Relaxed structures from a DFT study of Fe on Nb's site in Nb (Im-3m)

They can include metastable forms and reference structures, such as a clean host or a free molecule. Learned potentials proposed many of the starting structures, and made any amorphous part.

A periodic cell (FeNb215, net moment 0.5 μB), relaxed in r2SCAN:
216
Lattice="-9.9131 9.9131 9.9131 9.9131 -9.9131 9.9131 9.9131 9.9131 -9.9131" pbc="T T T"
Nb 8.297 8.297 -8.297
Nb 6.613 6.613 -6.613
Nb 9.913 6.618 -6.618
Nb 6.618 9.913 -6.618
Nb 4.957 4.957 -4.957
Nb 8.26 4.96 -4.96
Nb 11.566 4.96 -4.96
Nb 4.96 8.26 -4.96
Nb 8.264 8.264 -4.976
Nb 4.96 11.566 -4.96
Nb 3.3 3.3 -3.3
Nb 6.604 3.304 -3.304
Nb 9.913 3.304 -3.304
Nb 13.222 3.304 -3.304
Nb 3.304 6.604 -3.304
Nb 6.61 6.61 -3.309
Nb 9.913 6.612 -3.312
Nb 3.304 9.913 -3.304
Nb 6.612 9.913 -3.312
Nb 3.304 13.222 -3.304
Nb 8.258 1.653 -1.653
Nb 11.568 1.653 -1.653
Nb 4.953 4.953 -1.653
Nb 8.259 4.957 -1.654
Nb 11.567 4.957 -1.654
Nb 1.653 8.258 -1.653
Nb 4.957 8.259 -1.654
Nb 8.26 8.26 -1.655
Nb 1.653 11.568 -1.653
Nb 4.957 11.567 -1.654
Nb 1.617 1.617 -1.617
Nb 4.937 1.649 -1.649
Nb 14.889 1.649 -1.649
Nb 1.649 4.937 -1.649
Nb 1.649 14.889 -1.649
Fe 0 0 0
Nb 3.291 0 0
Nb 6.61 0 0
Nb 9.913 0 0
Nb 13.216 0 0
Nb 16.535 0 0
Nb 0 3.291 0
Nb 3.295 3.295 0
Nb 6.601 3.301 0
Nb 9.913 3.305 0
Nb 13.225 3.301 0
Nb 0 6.61 0
Nb 3.301 6.601 0
Nb 6.609 6.609 0
Nb 9.913 6.609 0
Nb 0 9.913 0
Nb 3.305 9.913 0
Nb 6.609 9.913 0
Nb 0 13.216 0
Nb 3.301 13.225 0
Nb 0 16.535 0
Nb 1.617 -1.617 1.617
Nb 4.937 -1.649 1.649
Nb 14.889 -1.649 1.649
Nb -1.617 1.617 1.617
Nb 1.617 1.617 1.617
Nb 4.937 1.649 1.649
Nb 14.889 1.649 1.649
Nb -1.649 4.937 1.649
Nb 1.649 4.937 1.649
Nb -1.649 14.889 1.649
Nb 1.649 14.889 1.649
Nb 8.258 -1.653 1.653
Nb 11.568 -1.653 1.653
Nb 8.258 1.653 1.653
Nb 11.568 1.653 1.653
Nb 4.953 4.953 1.653
Nb 8.259 4.957 1.654
Nb 11.567 4.957 1.654
Nb -1.653 8.258 1.653
Nb 1.653 8.258 1.653
Nb 4.957 8.259 1.654
Nb 8.26 8.26 1.655
Nb -1.653 11.568 1.653
Nb 1.653 11.568 1.653
Nb 4.957 11.567 1.654
Nb 3.3 -3.3 3.3
Nb 6.604 -3.304 3.304
Nb 9.913 -3.304 3.304
Nb 13.222 -3.304 3.304
Nb 0 0 3.291
Nb 3.295 0 3.295
Nb 6.601 0 3.301
Nb 9.913 0 3.305
Nb 13.225 0 3.301
Nb -3.3 3.3 3.3
Nb 0 3.295 3.295
Nb 3.3 3.3 3.3
Nb 6.604 3.304 3.304
Nb 9.913 3.304 3.304
Nb 13.222 3.304 3.304
Nb -3.304 6.604 3.304
Nb 0 6.601 3.301
Nb 3.304 6.604 3.304
Nb 6.61 6.61 3.309
Nb 9.913 6.612 3.312
Nb -3.304 9.913 3.304
Nb 0 9.913 3.305
Nb 3.304 9.913 3.304
Nb 6.612 9.913 3.312
Nb -3.304 13.222 3.304
Nb 0 13.225 3.301
Nb 3.304 13.222 3.304
Nb 1.649 -1.649 4.937
Nb -1.649 1.649 4.937
Nb 1.649 1.649 4.937
Nb 4.957 -4.957 4.957
Nb 8.26 -4.96 4.96
Nb 11.566 -4.96 4.96
Nb 4.953 -1.653 4.953
Nb 8.259 -1.654 4.957
Nb 11.567 -1.654 4.957
Nb 4.953 1.653 4.953
Nb 8.259 1.654 4.957
Nb 11.567 1.654 4.957
Nb -4.957 4.957 4.957
Nb -1.653 4.953 4.953
Nb 1.653 4.953 4.953
Nb 4.957 4.957 4.957
Nb 8.26 4.96 4.96
Nb 11.566 4.96 4.96
Nb -4.96 8.26 4.96
Nb -1.654 8.259 4.957
Nb 1.654 8.259 4.957
Nb 4.96 8.26 4.96
Nb 8.264 8.264 4.976
Nb -4.96 11.566 4.96
Nb -1.654 11.567 4.957
Nb 1.654 11.567 4.957
Nb 4.96 11.566 4.96
Nb 6.613 -6.613 6.613
Nb 9.913 -6.618 6.618
Nb 3.304 -3.304 6.604
Nb 6.61 -3.309 6.61
Nb 9.913 -3.312 6.612
Nb 0 0 6.61
Nb 3.301 0 6.601
Nb 6.609 0 6.609
Nb 9.913 0 6.609
Nb -3.304 3.304 6.604
Nb 0 3.301 6.601
Nb 3.304 3.304 6.604
Nb 6.61 3.309 6.61
Nb 9.913 3.312 6.612
Nb -6.613 6.613 6.613
Nb -3.309 6.61 6.61
Nb 0 6.609 6.609
Nb 3.309 6.61 6.61
Nb 6.613 6.613 6.613
Nb 9.913 6.618 6.618
Nb -6.618 9.913 6.618
Nb -3.312 9.913 6.612
Nb 0 9.913 6.609
Nb 3.312 9.913 6.612
Nb 6.618 9.913 6.618
Nb 8.297 -8.297 8.297
Nb 4.96 -4.96 8.26
Nb 8.264 -4.976 8.264
Nb 1.653 -1.653 8.258
Nb 4.957 -1.654 8.259
Nb 8.26 -1.655 8.26
Nb -1.653 1.653 8.258
Nb 1.653 1.653 8.258
Nb 4.957 1.654 8.259
Nb 8.26 1.655 8.26
Nb -4.96 4.96 8.26
Nb -1.654 4.957 8.259
Nb 1.654 4.957 8.259
Nb 4.96 4.96 8.26
Nb 8.264 4.976 8.264
Nb -8.297 8.297 8.297
Nb -4.976 8.264 8.264
Nb -1.655 8.26 8.26
Nb 1.655 8.26 8.26
Nb 4.976 8.264 8.264
Nb 8.297 8.297 8.297
Nb 6.618 -6.618 9.913
Nb 3.304 -3.304 9.913
Nb 6.612 -3.312 9.913
Nb 0 0 9.913
Nb 3.305 0 9.913
Nb 6.609 0 9.913
Nb -3.304 3.304 9.913
Nb 0 3.305 9.913
Nb 3.304 3.304 9.913
Nb 6.612 3.312 9.913
Nb -6.618 6.618 9.913
Nb -3.312 6.612 9.913
Nb 0 6.609 9.913
Nb 3.312 6.612 9.913
Nb 6.618 6.618 9.913
Nb 4.96 -4.96 11.566
Nb 1.653 -1.653 11.568
Nb 4.957 -1.654 11.567
Nb -1.653 1.653 11.568
Nb 1.653 1.653 11.568
Nb 4.957 1.654 11.567
Nb -4.96 4.96 11.566
Nb -1.654 4.957 11.567
Nb 1.654 4.957 11.567
Nb 4.96 4.96 11.566
Nb 3.304 -3.304 13.222
Nb 0 0 13.216
Nb 3.301 0 13.225
Nb -3.304 3.304 13.222
Nb 0 3.301 13.225
Nb 3.304 3.304 13.222
Nb 1.649 -1.649 14.889
Nb -1.649 1.649 14.889
Nb 1.649 1.649 14.889
Nb 0 0 16.535
